Relaxed structures from a DFT study of interstitial C near the interface of SiO2 on 4H-SiC(1-100)

They can include metastable forms and reference structures, such as a clean host or a free molecule. Learned potentials proposed many of the starting structures, and made any amorphous part.

A periodic cell (C81H4O69Si112, charge +1, net moment 1 μB), relaxed in r2SCAN:
266
Lattice="12.3112 0 0 0 10.0772 0 -0.1149 0.7693 25.09" pbc="T T T"
C 4.583 7.155 0.124
Si 7.606 5.15 0.17
Si 4.52 5.239 0.158
C 1.451 7.132 0.198
C 7.77 7.051 0.178
H 3.019 9.999 0.152
Si 1.473 5.234 0.279
Si 10.744 5.094 0.362
C 10.742 6.982 0.414
C 6.066 4.554 1.043
Si 6.145 7.746 1.02
Si 12.26 2.609 1.148
Si 3.012 2.746 1.115
Si 6.072 2.671 1.129
C 9.136 4.501 1.106
Si 3.032 7.723 1.102
C 6.133 9.628 1.142
C 9.179 9.613 1.143
Si 9.167 2.66 1.213
C 12.297 4.487 1.16
C 3.022 4.64 1.167
Si 9.202 7.712 1.197
Si 12.273 7.699 1.201
C 3.016 9.594 1.173
C 12.185 9.587 1.154
Si 1.482 0.161 2.022
Si 4.563 0.173 2.019
C 1.499 2.046 2
C 4.533 2.073 1.997
C 7.616 2.055 2.044
Si 7.632 0.162 2.076
Si 10.695 0.159 2.088
C 10.72 2.047 2.062
C 6.142 7.094 2.826
Si 3.036 5.221 2.934
Si 6.101 5.194 2.867
Si 9.169 5.18 2.909
Si 12.281 5.165 2.945
C 3.04 7.11 2.895
C 9.199 7.079 2.941
C 12.286 7.069 2.95
Si 1.496 2.678 3.805
Si 4.558 2.688 3.794
Si 7.639 2.682 3.82
Si 10.727 2.679 3.833
C 1.505 4.566 3.83
C 4.576 4.579 3.793
C 7.634 4.569 3.79
C 10.719 4.565 3.803
Si 1.51 7.718 3.825
Si 4.593 7.727 3.768
Si 7.652 7.709 3.804
Si 10.739 7.702 3.838
C 1.48 9.608 3.799
C 4.579 9.615 3.792
C 7.657 9.599 3.826
C 10.721 9.593 3.835
Si 3.033 0.162 4.69
Si 6.11 0.165 4.7
Si 9.19 0.16 4.728
Si 12.266 0.162 4.715
C 3.029 2.058 4.685
C 6.101 2.059 4.679
C 9.187 2.057 4.706
C 12.268 2.058 4.699
Si 1.501 5.205 5.613
Si 4.581 5.209 5.578
Si 7.652 5.207 5.582
Si 10.73 5.205 5.594
C 1.508 7.101 5.604
C 4.593 7.106 5.558
C 7.66 7.1 5.58
C 10.738 7.096 5.606
Si 3.032 2.689 6.467
Si 6.116 2.689 6.456
Si 9.2 2.69 6.49
Si 12.268 2.691 6.481
C 3.046 4.58 6.487
C 6.113 4.577 6.457
C 9.198 4.579 6.475
C 12.263 4.58 6.489
Si 3.056 7.725 6.482
Si 6.127 7.729 6.472
Si 9.198 7.727 6.494
Si 12.274 7.725 6.504
C 3.037 9.615 6.467
C 6.123 9.617 6.47
C 9.204 9.615 6.494
C 12.272 9.613 6.487
C 4.579 2.065 7.319
C 7.656 2.067 7.347
C 1.488 2.067 7.353
C 10.743 2.075 7.39
Si 1.499 10.249 7.372
Si 4.58 10.247 7.351
Si 7.662 10.25 7.369
Si 10.744 10.252 7.394
Si 6.119 5.216 8.232
C 6.143 7.108 8.245
Si 3.052 5.214 8.282
Si 9.206 5.219 8.264
Si 12.26 5.216 8.281
C 3.064 7.108 8.27
C 9.205 7.112 8.273
C 12.269 7.109 8.289
Si 1.484 2.691 9.129
Si 4.589 2.699 9.079
Si 7.661 2.702 9.12
C 1.488 4.581 9.148
C 7.653 4.591 9.094
C 1.5 9.622 9.15
C 4.592 9.61 9.118
C 7.675 9.626 9.141
Si 10.751 2.707 9.186
C 4.606 4.589 9.164
C 10.728 4.599 9.208
Si 1.513 7.736 9.156
Si 4.625 7.727 9.154
Si 7.671 7.742 9.17
Si 10.726 7.742 9.196
C 10.755 9.63 9.172
C 3.049 2.043 9.914
C 6.107 2.067 9.953
C 9.196 2.075 10.015
Si 3.057 10.223 10.011
Si 6.124 10.26 9.995
Si 9.213 10.267 10.042
C -0.015 2.093 10.111
Si -0.022 10.266 10.085
Si 7.651 5.237 10.845
Si 1.487 5.233 10.921
C 1.521 7.124 10.933
C 4.676 7.119 10.947
Si 4.652 5.225 10.983
Si 10.726 5.259 11.021
C 7.681 7.134 10.969
C 10.709 7.152 11.013
Si 3.042 2.703 11.614
Si 6.07 2.686 11.704
C 3.04 4.59 11.742
Si 9.218 2.692 11.786
C 9.131 4.566 11.764
Si 3.113 7.699 11.782
Si -0.024 7.763 11.82
C 3.074 9.57 11.798
C 6.14 9.683 11.765
C 9.218 9.695 11.829
Si -0.008 2.756 11.938
C -0.041 4.649 11.935
C 6.21 4.556 11.852
Si 6.185 7.814 11.888
Si 9.17 7.82 11.923
C -0.011 9.627 11.881
C 4.526 2.094 12.583
C 7.612 2.138 12.607
C 1.625 2.057 12.659
C 10.737 2.085 12.717
Si 1.573 10.233 12.695
Si 4.595 10.284 12.654
Si 7.653 10.359 12.653
Si 10.759 10.287 12.772
O 8.71 4.975 13.13
O 3.287 6.927 13.235
O -0.055 7.103 13.323
Si 7.171 4.46 13.511
Si 3.004 5.333 13.451
O 6.407 7.584 13.543
Si 0.097 5.504 13.627
O 8.963 7.62 13.575
H 10.659 2.472 13.743
O 7.331 2.848 13.869
O 2.153 2.519 13.963
Si 3.799 2.777 14.126
H 4.625 9.831 14.059
O 1.581 5.238 14.2
O 1.73 9.771 14.241
O 7.622 9.833 14.193
O 4.033 4.407 14.313
O 10.794 9.756 14.317
Si 7.679 8.219 14.426
O 11.417 5.08 14.831
O 6.668 5.133 14.851
O 4.302 2.095 15.481
O 2.806 7.794 15.717
Si 1.774 9.052 15.683
Si 11.248 9.511 15.852
O 0.252 8.565 15.973
O 7.722 8.133 16.067
Si 11.361 4.82 16.428
Si 6.134 5.217 16.368
O 5.084 6.452 16.386
O 11.685 0.851 16.465
O 10.941 3.28 16.688
O 10.047 8.935 16.739
Si 4.005 7.563 16.786
O 2.303 10.121 16.802
Si 4.262 2.86 16.909
O 5.535 3.844 16.998
O 2.981 3.851 16.985
O 10.179 5.716 17.061
O 4.657 9.052 17.085
O 0.51 5.041 17.159
O 7.454 5.48 17.212
Si 11.721 2.087 17.447
Si 8.62 8.609 17.399
O 0.92 2.542 17.787
Si 1.606 4.006 17.798
Si 3.626 10.162 17.752
O 4.205 1.597 17.943
Si 8.83 5.764 17.961
O 3.27 7.108 18.171
O 8.712 7.332 18.409
O 8.197 9.882 18.392
O 11.04 1.808 18.89
O 12.151 8.863 18.978
O 8.909 4.618 19.101
O 3.293 9.545 19.231
O 2.042 4.398 19.314
Si 3.518 7.953 19.528
O 7.686 2.173 19.66
C 12.041 7.961 19.729
Si 7.842 10.594 19.838
O 5.042 7.67 19.96
Si 8.533 3.501 20.214
Si 11.293 2.271 20.414
O 6.726 9.594 20.52
O 0.31 3.092 20.746
O 2.505 7.426 20.661
Si 1.395 4.278 20.784
O 9.968 3.077 20.874
Si 0.937 7.221 21
Si 6.119 8.162 21.044
O 0.603 5.653 21.091
O 8.908 10.716 21.073
O 11.468 0.907 21.309
O 7.146 6.928 21.29
O 7.742 4.32 21.387
O 2.528 3.997 21.934
O 10.026 8.706 21.901
Si 10.175 10.287 21.913
Si 7.821 5.734 22.169
O 9.343 6.295 22.432
O 0.597 7.917 22.412
O 5.348 8.289 22.457
Si 9.517 7.755 23.093
O 2.862 8.977 23.129
Si 2.769 4.433 23.473
O 10.295 0.759 23.607
Si 1.335 8.724 23.594
Si 4.405 8.895 23.591
O 0.646 10.235 23.605
O 4.109 5.35 23.748
O 7.261 5.508 23.686
O 4.899 10.46 23.716
O 7.547 0.858 23.834
O 1.479 5.363 23.865
O 8.123 8.214 23.878
H 10.716 5.463 24.041
O 10.755 8.093 24.097
Si 11.966 0.978 24.546
Si 6.076 1.095 24.549
Si 8.935 1.153 24.6
O 2.837 3.197 24.564
O 12.082 2.587 24.723
O 5.917 2.708 24.732
O 9.1 2.753 24.793

A periodic cell (C81H4O69Si112, charge -2), relaxed in r2SCAN:
266
Lattice="12.3112 0 0 0 10.0772 0 -0.1149 0.7693 25.09" pbc="T T T"
Si 4.52 5.303 0.175
C 1.479 7.205 0.247
C 4.59 7.22 0.182
H 3.03 10.049 0.178
Si 7.621 5.217 0.251
Si 10.737 5.186 0.344
Si 1.473 5.317 0.322
C 7.739 7.122 0.274
C 10.725 7.08 0.379
Si 6.091 2.728 1.147
Si 3.024 2.81 1.126
C 6.062 4.61 1.087
Si 3.045 7.787 1.138
Si 6.146 7.806 1.086
Si 9.183 2.736 1.235
Si 12.293 2.682 1.159
C 9.159 4.58 1.161
C 12.289 4.567 1.177
C 3.03 4.701 1.194
Si 9.208 7.801 1.226
Si 12.274 7.789 1.185
C 3.038 9.657 1.204
C 6.16 9.69 1.168
C 9.191 9.695 1.179
C 12.233 9.668 1.193
Si 1.495 0.222 2.04
Si 4.59 0.232 2.024
C 1.525 2.115 2.037
C 4.546 2.13 2.014
Si 7.663 0.222 2.087
Si 10.722 0.217 2.092
C 7.631 2.119 2.075
C 10.744 2.111 2.077
Si 6.106 5.245 2.891
Si 9.19 5.242 2.932
Si 12.284 5.227 2.949
C 6.146 7.144 2.878
C 12.289 7.127 2.946
C 3.055 7.162 2.926
Si 3.048 5.275 2.952
C 9.216 7.138 2.97
Si 1.516 2.73 3.818
Si 4.572 2.733 3.802
Si 7.654 2.733 3.832
Si 10.747 2.728 3.836
C 1.514 4.619 3.843
C 4.585 4.623 3.818
C 7.649 4.62 3.81
C 10.736 4.615 3.828
Si 1.518 7.769 3.824
Si 4.605 7.776 3.79
Si 7.669 7.762 3.818
Si 10.758 7.758 3.841
C 7.673 9.65 3.845
C 1.505 9.658 3.82
C 4.598 9.664 3.806
C 10.742 9.647 3.851
Si 3.053 0.205 4.696
Si 6.13 0.209 4.705
Si 9.21 0.205 4.729
Si 12.287 0.206 4.719
C 3.046 2.1 4.702
C 6.114 2.102 4.692
C 9.204 2.102 4.717
C 12.286 2.102 4.711
Si 1.517 5.242 5.616
Si 4.598 5.245 5.588
Si 7.67 5.244 5.589
Si 10.751 5.244 5.602
C 1.526 7.137 5.604
C 4.608 7.141 5.573
C 7.681 7.136 5.591
C 10.764 7.134 5.609
Si -0.024 2.723 6.483
Si 3.052 2.721 6.47
Si 6.133 2.721 6.459
Si 9.216 2.723 6.489
C -0.029 4.61 6.499
C 3.065 4.61 6.494
C 6.132 4.607 6.467
C 9.216 4.611 6.483
Si -0.012 7.758 6.498
Si 3.072 7.757 6.479
Si 6.147 7.762 6.467
Si 9.225 7.76 6.484
C -0.016 9.646 6.491
C 3.061 9.646 6.473
C 6.145 9.649 6.474
C 9.226 9.648 6.497
C 4.599 2.09 7.327
Si 4.604 10.272 7.349
C 1.509 2.091 7.355
C 7.672 2.094 7.351
C 10.76 2.101 7.39
Si 1.523 10.274 7.368
Si 7.686 10.278 7.365
Si 10.766 10.28 7.388
Si 6.142 5.234 8.235
C 6.165 7.126 8.229
Si -0.028 5.235 8.281
Si 3.077 5.232 8.278
Si 9.227 5.239 8.262
C -0.008 7.128 8.276
C 3.083 7.126 8.261
C 9.237 7.131 8.252
Si 1.51 2.704 9.124
Si 4.613 2.711 9.083
Si 7.679 2.716 9.122
C 1.515 4.594 9.141
C 7.675 4.603 9.102
Si 1.54 7.75 9.149
Si 4.645 7.738 9.127
Si 7.7 7.757 9.127
C 1.531 9.635 9.142
C 4.623 9.623 9.111
C 7.706 9.643 9.134
Si 10.769 2.72 9.181
C 4.631 4.598 9.165
C 10.746 4.61 9.206
Si 10.762 7.757 9.162
C 10.783 9.646 9.162
C 3.073 2.052 9.913
C 6.128 2.075 9.963
C 9.213 2.088 10.011
Si 3.089 10.232 10.001
Si 6.156 10.268 9.99
Si 9.244 10.283 10.038
C 0.008 2.098 10.092
Si 0.011 10.271 10.069
Si 1.52 5.235 10.908
Si 7.67 5.238 10.856
C 1.552 7.125 10.925
C 4.694 7.108 10.901
C 7.715 7.138 10.891
Si 4.68 5.213 10.983
Si 10.746 5.256 11.015
C 10.755 7.149 10.952
Si 3.066 2.696 11.618
Si 6.093 2.671 11.727
C 3.066 4.584 11.74
C 6.173 9.665 11.75
Si 9.229 2.687 11.788
C 9.143 4.565 11.786
Si 3.149 7.697 11.759
Si -0.002 7.754 11.801
Si 6.207 7.79 11.786
Si 9.224 7.819 11.808
C 3.116 9.567 11.774
C 9.27 9.695 11.821
Si 0.015 2.755 11.906
C 6.237 4.546 11.878
C -0.003 4.645 11.893
C 0.031 9.618 11.856
C 1.635 2.042 12.643
C 4.539 2.081 12.604
C 7.633 2.088 12.633
Si 4.629 10.266 12.649
C 10.763 2.1 12.676
Si 1.614 10.21 12.686
Si 7.69 10.293 12.674
Si 10.83 10.313 12.76
O 8.725 4.901 13.17
O 3.335 6.923 13.205
O 12.227 7.068 13.291
Si 3.032 5.335 13.448
O 6.429 7.407 13.38
O 9.049 7.504 13.406
Si 7.183 4.42 13.579
Si 0.113 5.468 13.589
H 10.71 2.46 13.712
O 2.133 2.533 13.939
O 7.33 2.794 13.886
H 4.674 9.791 14.046
Si 3.78 2.764 14.15
O 1.6 5.273 14.174
O 7.657 9.611 14.156
O 1.841 9.683 14.199
O 4.029 4.391 14.324
Si 7.72 7.97 14.252
O 11.066 9.966 14.329
O 11.433 4.899 14.707
O 6.703 5.032 14.953
O 4.175 2.04 15.506
Si 1.868 8.918 15.632
O 2.92 7.676 15.698
O 7.717 7.497 15.765
O 0.34 8.418 15.849
Si 11.297 9.326 15.813
O 9.951 8.548 16.098
O 11.233 2.756 16.248
Si 11.34 4.378 16.248
Si 6.202 5.079 16.508
O 5.144 6.325 16.547
O 9.98 4.939 16.829
O 2.345 9.993 16.752
Si 4.05 7.445 16.866
Si 4.207 2.768 16.968
O 5.488 3.703 16.961
Si 8.7 8.035 17.008
O 11.563 10.414 16.971
O 0.401 4.72 17.086
O 2.952 3.777 17.161
O 4.677 8.938 17.159
Si 11.761 1.834 17.481
O 7.437 5.138 17.48
O 0.999 2.248 17.769
O 7.775 9.169 17.78
Si 3.63 10.057 17.766
Si 1.502 3.791 17.863
O 4.176 1.486 17.955
Si 8.964 5.276 18.078
O 3.2 7.036 18.191
C 9.223 7.001 18.378
O 11.037 2.142 18.875
O 3.19 9.495 19.222
O 9.114 4.261 19.301
O 1.697 4.298 19.387
Si 8.028 8.962 19.379
O 8.467 7.393 19.561
Si 3.162 7.902 19.563
O 9.412 9.79 19.639
O 7.415 2.19 19.948
O 1.789 7.585 20.31
Si 8.45 3.221 20.42
O 4.483 7.495 20.381
O 6.721 9.003 20.364
Si 11.184 2.105 20.497
O 11.443 8.059 20.503
Si 10.51 9.382 20.745
Si 1.099 4.279 20.891
O 11.515 10.639 20.925
O 0.132 3.002 21.031
O 9.83 2.602 21.148
O 0.279 5.664 21.143
Si 0.42 7.28 21.096
Si 5.871 7.844 21.129
O 6.666 6.484 21.418
O 7.997 4.248 21.652
O 2.363 4.125 21.956
O 9.537 9.167 22.03
Si 7.788 5.677 22.252
O 9.143 6.596 22.418
O 0.61 7.852 22.597
O 5.434 8.349 22.593
Si 9.285 8.04 23.113
O 2.9 8.992 23.133
Si 2.715 4.517 23.481
Si 1.368 8.792 23.636
Si 4.432 8.966 23.646
O 0.734 10.308 23.677
O 4.065 5.437 23.762
O 7.312 5.512 23.818
O 4.922 10.53 23.775
O 10.486 0.927 23.899
O 7.625 0.958 23.874
O 1.441 5.433 23.924
H 10.669 5.539 24.024
O 7.932 8.356 24
O 10.602 8.223 24.068
Si 11.973 1.067 24.558
Si 6.151 1.156 24.553
Si 9.056 1.259 24.587
O 2.848 3.28 24.576
O -0.082 2.683 24.774
O 5.934 2.764 24.763
O 9.076 2.877 24.827

A periodic cell (C81H4O69Si112, charge -2), relaxed in r2SCAN:
266
Lattice="12.3112 0 0 0 10.0772 0 -0.1149 0.7693 25.09" pbc="T T T"
Si 7.616 5.18 0.209
Si 4.52 5.282 0.178
C 7.755 7.081 0.212
C 1.486 7.195 0.238
C 4.603 7.198 0.153
H 3.031 10.044 0.172
Si 1.47 5.306 0.33
Si 10.742 5.153 0.354
C 10.737 7.046 0.367
Si 6.086 2.703 1.144
Si 3.019 2.796 1.139
C 6.064 4.585 1.06
C 9.148 4.554 1.136
Si 3.055 7.776 1.131
Si 6.161 7.782 1.06
Si 9.179 2.712 1.237
Si 12.285 2.664 1.169
C 12.291 4.548 1.182
C 3.028 4.687 1.189
Si 9.211 7.771 1.201
Si 12.277 7.774 1.184
C 3.039 9.645 1.196
C 6.161 9.666 1.16
C 9.189 9.667 1.18
C 12.228 9.652 1.192
Si 1.494 0.208 2.046
Si 4.588 0.216 2.027
C 1.518 2.102 2.043
C 4.543 2.114 2.014
Si 7.659 0.203 2.094
Si 10.719 0.199 2.102
C 7.624 2.1 2.076
C 10.735 2.094 2.082
Si 6.112 5.235 2.877
Si 9.177 5.229 2.919
C 6.152 7.132 2.853
C 9.213 7.123 2.949
C 12.289 7.117 2.941
C 3.058 7.154 2.916
Si 12.283 5.219 2.954
Si 3.043 5.268 2.952
Si 1.506 2.726 3.832
Si 4.564 2.726 3.809
Si 7.645 2.725 3.842
Si 10.733 2.721 3.846
C 1.511 4.613 3.844
C 4.585 4.617 3.81
C 7.642 4.61 3.804
C 10.726 4.608 3.824
Si 10.753 7.749 3.838
Si 1.516 7.763 3.824
Si 4.607 7.77 3.783
Si 7.668 7.751 3.811
C 7.667 9.639 3.846
C 1.498 9.65 3.822
C 4.593 9.656 3.805
C 10.735 9.637 3.855
Si 3.047 0.201 4.702
Si 6.122 0.204 4.711
Si 9.202 0.2 4.737
Si 12.278 0.201 4.726
C 3.037 2.096 4.707
C 6.103 2.096 4.698
C 9.191 2.096 4.724
C 12.271 2.098 4.718
Si 1.509 5.237 5.621
Si 4.594 5.245 5.59
Si 7.662 5.237 5.589
Si 10.741 5.243 5.606
C 1.52 7.134 5.605
C 4.607 7.14 5.568
C 7.678 7.132 5.586
C 10.755 7.133 5.609
Si 3.036 2.725 6.476
Si 6.123 2.725 6.466
Si 9.199 2.726 6.497
Si 12.273 2.727 6.491
C 3.058 4.614 6.497
C 6.125 4.61 6.47
C 9.207 4.614 6.49
C 12.271 4.614 6.504
Si -0.023 7.761 6.503
Si 3.067 7.76 6.479
Si 6.143 7.764 6.471
Si 9.215 7.763 6.491
C -0.028 9.648 6.499
C 3.05 9.649 6.479
C 9.215 9.65 6.505
C 6.135 9.651 6.481
C 4.584 2.097 7.335
C 1.492 2.097 7.365
C 7.657 2.099 7.366
C 10.742 2.107 7.403
Si 1.509 10.279 7.377
Si 4.591 10.279 7.356
Si 7.674 10.282 7.375
Si 10.751 10.285 7.398
Si 6.132 5.245 8.237
C 6.159 7.136 8.24
Si 3.07 5.244 8.28
Si 9.219 5.25 8.269
Si 12.269 5.246 8.286
C -0.025 7.137 8.29
C 3.075 7.137 8.264
C 9.223 7.141 8.268
Si 1.489 2.717 9.132
Si 4.598 2.725 9.09
Si 7.664 2.73 9.134
C 1.504 4.607 9.149
C 7.664 4.618 9.112
Si 4.635 7.754 9.133
C 4.605 9.638 9.123
C 7.689 9.655 9.149
Si 10.751 2.735 9.194
C 4.622 4.612 9.171
C 10.736 4.625 9.219
Si 1.528 7.763 9.152
Si 7.688 7.77 9.15
Si 10.741 7.77 9.185
C 1.509 9.648 9.159
C 10.763 9.659 9.178
C 3.053 2.064 9.915
C 6.112 2.096 9.976
C 9.196 2.103 10.032
Si 3.067 10.245 10.012
Si 6.138 10.289 9.999
C -0.014 2.117 10.109
Si -0.017 10.292 10.087
Si 9.223 10.296 10.053
Si 1.506 5.253 10.913
Si 7.658 5.257 10.866
C 1.539 7.145 10.931
C 4.681 7.132 10.916
C 7.696 7.157 10.936
Si 4.672 5.236 10.984
Si 10.734 5.277 11.026
C 10.725 7.171 10.998
Si 3.046 2.717 11.609
Si 6.074 2.71 11.734
C 3.059 4.604 11.739
Si 9.215 2.712 11.806
C 9.136 4.588 11.792
Si 3.133 7.712 11.774
Si -0.013 7.784 11.807
Si 6.185 7.821 11.821
C 3.084 9.582 11.799
C 6.15 9.694 11.761
C 9.232 9.718 11.844
Si -0.009 2.777 11.922
C 6.224 4.582 11.897
C -0.018 4.67 11.914
Si 9.186 7.841 11.884
C -0.014 9.646 11.885
C 1.615 2.064 12.64
C 4.519 2.096 12.59
C 7.61 2.142 12.647
Si 4.604 10.288 12.65
C 10.743 2.116 12.718
Si 1.571 10.236 12.687
Si 7.655 10.352 12.675
Si 10.769 10.322 12.8
O 8.729 4.963 13.168
O 3.343 6.936 13.225
O -0.034 7.123 13.306
Si 3.047 5.342 13.445
O 6.379 7.501 13.446
O 8.97 7.588 13.515
Si 7.195 4.482 13.599
Si 0.134 5.521 13.596
H 10.686 2.509 13.744
O 2.114 2.537 13.944
O 7.321 2.854 13.907
Si 3.76 2.76 14.123
H 4.643 9.825 14.053
O 1.619 5.271 14.169
O 1.7 9.725 14.221
O 7.602 9.736 14.185
O 4.035 4.375 14.319
Si 7.638 8.104 14.336
O 10.819 9.889 14.382
O 11.476 5.067 14.777
O 6.745 5.155 14.969
O 4.154 1.994 15.462
O 2.651 7.67 15.72
Si 1.693 8.975 15.652
O 7.563 7.842 15.92
O 0.168 8.501 15.936
Si 11.139 9.424 15.91
O 11.351 3.016 16.29
O 4.801 6.206 16.275
Si 11.578 4.645 16.352
O 9.063 5.057 16.448
Si 6.036 5.151 16.44
O 9.852 8.749 16.569
O 2.287 10.041 16.739
O 5.641 3.612 16.815
Si 3.862 7.39 16.769
O 11.567 0.555 16.882
Si 4.341 2.695 16.908
O 0.748 4.851 17.044
O 4.588 8.853 17.012
Si 8.415 8.374 17.235
O 3.158 3.726 17.269
C 10.214 5.335 17.26
Si 11.819 2.01 17.453
O 6.911 5.597 17.677
Si 3.632 10.026 17.663
O 1.056 2.342 17.831
O 4.35 1.388 17.871
Si 1.686 3.84 17.892
O 7.684 9.681 17.943
Si 8.557 5.537 18.001
O 3.186 7.009 18.201
O 8.579 7.204 18.333
O 11.041 2.211 18.854
O 8.505 4.282 19.121
O 3.226 9.51 19.147
O 1.841 4.328 19.425
Si 3.306 7.931 19.529
Si 7.931 10.173 19.496
O 9.515 9.782 19.605
O 7.759 1.72 19.857
O 4.766 7.652 20.149
Si 8.416 3.217 20.314
O 11.656 8.17 20.351
Si 11.221 2.193 20.46
O 2.04 7.599 20.452
O 6.947 9.24 20.452
Si 10.617 9.386 20.714
Si 1.167 4.335 20.888
O 11.475 0.667 20.976
O 9.832 2.797 21.007
O 0.137 3.096 21.006
O 0.358 5.738 21.075
Si 0.57 7.347 21.066
Si 6.062 7.99 21.05
O 6.896 6.615 21.257
O 7.744 4.116 21.541
O 9.647 8.982 21.938
O 2.386 4.123 21.974
Si 7.773 5.61 22.189
O 9.205 6.421 22.361
O 5.446 8.309 22.509
O 0.606 7.908 22.571
Si 9.345 7.894 23.062
O 2.922 8.98 23.117
Si 2.715 4.511 23.507
Si 1.392 8.799 23.645
Si 4.465 8.923 23.608
O 7.283 5.476 23.742
O 0.751 10.314 23.68
O 4.974 10.486 23.725
O 4.069 5.423 23.755
O 7.64 0.916 23.86
O 10.484 0.887 23.887
O 1.436 5.433 23.919
O 7.974 8.257 23.903
H 10.684 5.507 24.034
O 10.628 8.132 24.037
Si 6.164 1.122 24.558
Si 11.972 1.051 24.567
Si 9.062 1.22 24.606
O 2.84 3.265 24.582
O -0.102 2.669 24.774
O 5.942 2.731 24.753
O 9.072 2.841 24.823
